Relaxed structures: Mg2Al2S2Se3

One point defect at a time was put into a sheet of Mg2Al2S2Se3: Al-on-Mg antisite; Se vacancy (6-fold site); Se vacancy (3-fold site). The perfect cell has 36 atoms. Its lattice was held, and the atoms relaxed.

A sheet of Mg2Al2S2Se3, relaxed in r2SCAN:
36
Lattice="7.6513 0 0 -3.8256 6.6262 0 0 0 25.4437" pbc="T T F"
Se 1.913 1.104 6.558
Se 5.738 1.104 6.558
Se 0 4.417 6.558
Se 3.826 4.417 6.558
Al 0 2.209 7.634
Al 3.826 2.209 7.634
Al -1.913 5.522 7.634
Al 1.913 5.522 7.634
S 0 2.209 9.799
S 3.826 2.209 9.799
S -1.913 5.522 9.799
S 1.913 5.522 9.799
Mg 1.913 1.104 11.116
Mg 5.738 1.104 11.116
Mg 0 4.417 11.116
Mg 3.826 4.417 11.116
Se 0 0 12.722
Se 3.826 0 12.722
Se -1.913 3.313 12.722
Se 1.913 3.313 12.722
Mg 0 2.209 14.328
Mg 3.826 2.209 14.328
Mg -1.913 5.522 14.328
Mg 1.913 5.522 14.328
S 1.913 1.104 15.645
S 5.738 1.104 15.645
S 0 4.417 15.645
S 3.826 4.417 15.645
Al 1.913 1.104 17.81
Al 5.738 1.104 17.81
Al 0 4.417 17.81
Al 3.826 4.417 17.81
Se 0 2.209 18.886
Se 3.826 2.209 18.886
Se -1.913 5.522 18.886
Se 1.913 5.522 18.886

A sheet of Mg2Al2S2Se3, relaxed in PBEsol:
36
Lattice="7.6152 0 0 -3.8076 6.5949 0 0 0 25.4437" pbc="T T F"
Se 1.904 1.099 6.551
Se 5.711 1.099 6.551
Se 0 4.397 6.551
Se 3.808 4.397 6.551
Al 0 2.198 7.651
Al 3.808 2.198 7.651
Al -1.904 5.496 7.651
Al 1.904 5.496 7.651
S 0 2.198 9.821
S 3.808 2.198 9.821
S -1.904 5.496 9.821
S 1.904 5.496 9.821
Mg 1.904 1.099 11.122
Mg 5.711 1.099 11.122
Mg 0 4.397 11.122
Mg 3.808 4.397 11.122
Se 0 0 12.722
Se 3.808 0 12.722
Se -1.904 3.297 12.722
Se 1.904 3.297 12.722
Mg 0 2.198 14.322
Mg 3.808 2.198 14.322
Mg -1.904 5.496 14.322
Mg 1.904 5.496 14.322
S 1.904 1.099 15.622
S 5.711 1.099 15.622
S 0 4.397 15.622
S 3.808 4.397 15.622
Al 1.904 1.099 17.793
Al 5.711 1.099 17.793
Al 0 4.397 17.793
Al 3.808 4.397 17.793
Se 0 2.198 18.893
Se 3.808 2.198 18.893
Se -1.904 5.496 18.893
Se 1.904 5.496 18.893

A neutral Al-on-Mg antisite in a sheet of Mg2Al2S2Se3, 36-atom cell, spin-polarized, relaxed in r2SCAN:
36
Lattice="7.6513 0 0 -3.8256 6.6262 0 0 0 25.4437" pbc="T T F"
Se 1.913 1.104 6.561
Se 5.738 1.104 6.634
Se 0 4.418 6.634
Se 3.825 4.418 6.634
Al 0.029 2.192 7.638
Al 3.797 2.192 7.638
Al -1.913 5.555 7.638
Al 1.913 5.522 7.659
S 0.083 2.161 9.845
S 3.743 2.161 9.845
S 1.913 5.522 9.836
S -1.913 5.618 9.845
Al 1.913 1.104 11.107
Mg 5.738 1.104 11.107
Mg 0 4.418 11.107
Mg 3.825 4.418 11.107
Se 0.062 0.036 12.659
Se 3.763 0.036 12.659
Se 1.913 3.241 12.659
Se -1.913 3.313 12.7
Mg -0.004 2.211 14.348
Mg 3.83 2.211 14.348
Mg -1.913 5.517 14.348
Mg 1.913 5.522 14.389
S 1.913 1.104 15.624
S 5.738 1.102 15.611
S 0.002 4.419 15.611
S 3.823 4.419 15.611
Al 1.913 1.104 17.804
Al 5.738 1.106 17.799
Al -0.001 4.417 17.799
Al 3.827 4.417 17.799
Se -0.002 2.21 18.846
Se 3.828 2.21 18.846
Se -1.913 5.52 18.846
Se 1.913 5.522 18.843

A neutral Al-on-Mg antisite in a sheet of Mg2Al2S2Se3, 36-atom cell, spin-polarized, relaxed in PBEsol:
36
Lattice="7.6152 0 0 -3.8076 6.5949 0 0 0 25.4437" pbc="T T F"
Se 1.904 1.099 6.546
Se 5.711 1.102 6.626
Se -0.002 4.395 6.626
Se 3.81 4.395 6.626
Al 0.031 2.18 7.653
Al 3.776 2.18 7.653
Al -1.904 5.532 7.653
Al 1.904 5.496 7.676
S 0.085 2.149 9.866
S 3.723 2.149 9.866
S 1.904 5.496 9.857
S -1.904 5.594 9.866
Al 1.904 1.099 11.12
Mg 5.711 1.102 11.113
Mg -0.002 4.395 11.113
Mg 3.81 4.395 11.113
Se 0.065 0.038 12.658
Se 3.742 0.038 12.658
Se 1.904 3.222 12.658
Se -1.904 3.297 12.702
Mg -0.004 2.201 14.346
Mg 3.812 2.201 14.346
Mg -1.904 5.491 14.346
Mg 1.904 5.496 14.371
S 1.904 1.099 15.604
S 5.711 1.095 15.59
S 0.004 4.399 15.59
S 3.804 4.399 15.59
Al 1.904 1.099 17.79
Al 5.711 1.099 17.784
Al 0 4.397 17.784
Al 3.807 4.397 17.784
Se -0.003 2.2 18.854
Se 3.811 2.2 18.854
Se -1.904 5.492 18.854
Se 1.904 5.496 18.854

A neutral Se vacancy (6-fold site) in a sheet of Mg2Al2S2Se3, 36-atom cell, relaxed in r2SCAN:
35
Lattice="7.6513 0 0 -3.8256 6.6262 0 0 0 25.4437" pbc="T T F"
Se 1.913 1.105 6.605
Se 5.738 1.105 6.605
Se 0 4.417 6.608
Se 3.826 4.417 6.605
Al 0 2.202 7.677
Al 3.826 2.209 7.688
Al -1.918 5.525 7.677
Al 1.918 5.525 7.677
S 0 2.189 9.849
S 3.826 2.209 9.849
S -1.93 5.531 9.849
S 1.93 5.531 9.849
Mg 0 4.417 11.114
Mg 1.885 1.088 11.164
Mg 5.766 1.088 11.164
Mg 3.826 4.449 11.164
Se 3.826 0 12.722
Se -1.913 3.313 12.722
Se 1.913 3.313 12.722
Mg 0 2.177 14.279
Mg 3.826 2.209 14.33
Mg -1.94 5.538 14.279
Mg 1.94 5.538 14.279
S 1.896 1.095 15.595
S 5.755 1.095 15.595
S 0 4.417 15.595
S 3.826 4.437 15.595
Al 1.907 1.101 17.767
Al 5.744 1.101 17.767
Al 0 4.417 17.756
Al 3.826 4.424 17.767
Se 0 2.209 18.839
Se 3.826 2.209 18.836
Se -1.912 5.521 18.839
Se 1.912 5.521 18.839

A neutral Se vacancy (6-fold site) in a sheet of Mg2Al2S2Se3, 36-atom cell, relaxed in PBEsol:
35
Lattice="7.6152 0 0 -3.8076 6.5949 0 0 0 25.4437" pbc="T T F"
Se 1.892 1.093 6.58
Se 5.723 1.093 6.58
Se 0 4.397 6.641
Se 3.808 4.41 6.58
Al 3.808 2.198 7.624
Al 0 2.169 7.686
Al -1.929 5.51 7.686
Al 1.929 5.51 7.686
S 3.808 2.198 9.81
S 0 2.169 9.878
S -1.929 5.51 9.878
S 1.929 5.51 9.878
Mg 1.926 1.112 11.112
Mg 5.69 1.112 11.112
Mg 0 4.397 11.101
Mg 3.808 4.371 11.112
Se 3.808 0 12.722
Se -1.904 3.297 12.722
Se 1.904 3.297 12.722
Mg 0 2.224 14.332
Mg 3.808 2.198 14.342
Mg -1.882 5.483 14.332
Mg 1.882 5.483 14.332
S 1.879 1.085 15.566
S 5.736 1.085 15.566
S 0 4.397 15.634
S 3.808 4.426 15.566
Al 1.878 1.084 17.757
Al 5.737 1.084 17.757
Al 0 4.397 17.82
Al 3.808 4.426 17.757
Se 3.808 2.198 18.803
Se 0 2.185 18.864
Se -1.915 5.502 18.864
Se 1.915 5.502 18.864

A neutral Se vacancy (3-fold site) in a sheet of Mg2Al2S2Se3, 36-atom cell, relaxed in r2SCAN:
35
Lattice="7.6513 0 0 -3.8256 6.6262 0 0 0 25.4437" pbc="T T F"
Se 5.738 1.107 6.573
Se -0.003 4.416 6.573
Se 3.828 4.416 6.573
Al 0.103 2.149 7.637
Al 3.723 2.149 7.637
Al 1.913 5.522 7.618
Al -1.913 5.64 7.637
S 0.009 2.203 9.805
S 3.816 2.203 9.805
S -1.913 5.533 9.805
S 1.913 5.522 9.792
Mg 1.913 1.104 11.137
Mg 5.738 1.089 11.109
Mg 0.014 4.425 11.109
Mg 3.812 4.425 11.109
Se -1.913 3.313 12.701
Se 1.913 3.317 12.73
Se 0.003 6.624 12.73
Se 3.822 6.624 12.73
Mg 0 2.209 14.326
Mg 3.825 2.209 14.326
Mg -1.913 5.522 14.326
Mg 1.913 5.522 14.335
S 1.913 1.104 15.646
S 5.738 1.108 15.645
S -0.003 4.416 15.645
S 3.829 4.416 15.645
Al 1.913 1.104 17.811
Al 5.738 1.106 17.81
Al -0.001 4.417 17.81
Al 3.827 4.417 17.81
Se 0 2.209 18.887
Se 3.826 2.209 18.887
Se -1.913 5.522 18.887
Se 1.913 5.522 18.883

A neutral Se vacancy (3-fold site) in a sheet of Mg2Al2S2Se3, 36-atom cell, relaxed in PBEsol:
35
Lattice="7.6152 0 0 -3.8076 6.5949 0 0 0 25.4437" pbc="T T F"
Se 5.711 1.106 6.572
Se -0.006 4.393 6.572
Se 3.814 4.393 6.572
Al 1.904 5.496 7.632
Al 0.114 2.132 7.653
Al 3.693 2.132 7.653
Al -1.904 5.628 7.653
S 0.008 2.193 9.826
S 3.799 2.193 9.826
S -1.904 5.506 9.826
S 1.904 5.496 9.812
Mg 1.904 1.099 11.141
Mg 5.711 1.081 11.113
Mg 0.015 4.405 11.113
Mg 3.792 4.405 11.113
Se -1.904 3.297 12.696
Se 1.904 3.302 12.731
Se 0.004 6.593 12.731
Se 3.804 6.593 12.731
Mg 0 2.198 14.32
Mg 3.807 2.198 14.32
Mg -1.904 5.496 14.32
Mg 1.904 5.496 14.33
S 1.904 1.099 15.624
S 5.711 1.103 15.622
S -0.004 4.394 15.622
S 3.811 4.394 15.622
Al 1.904 1.099 17.794
Al 5.711 1.101 17.793
Al -0.002 4.395 17.793
Al 3.81 4.395 17.793
Se 0 2.198 18.895
Se 3.807 2.198 18.895
Se -1.904 5.496 18.895
Se 1.904 5.496 18.889
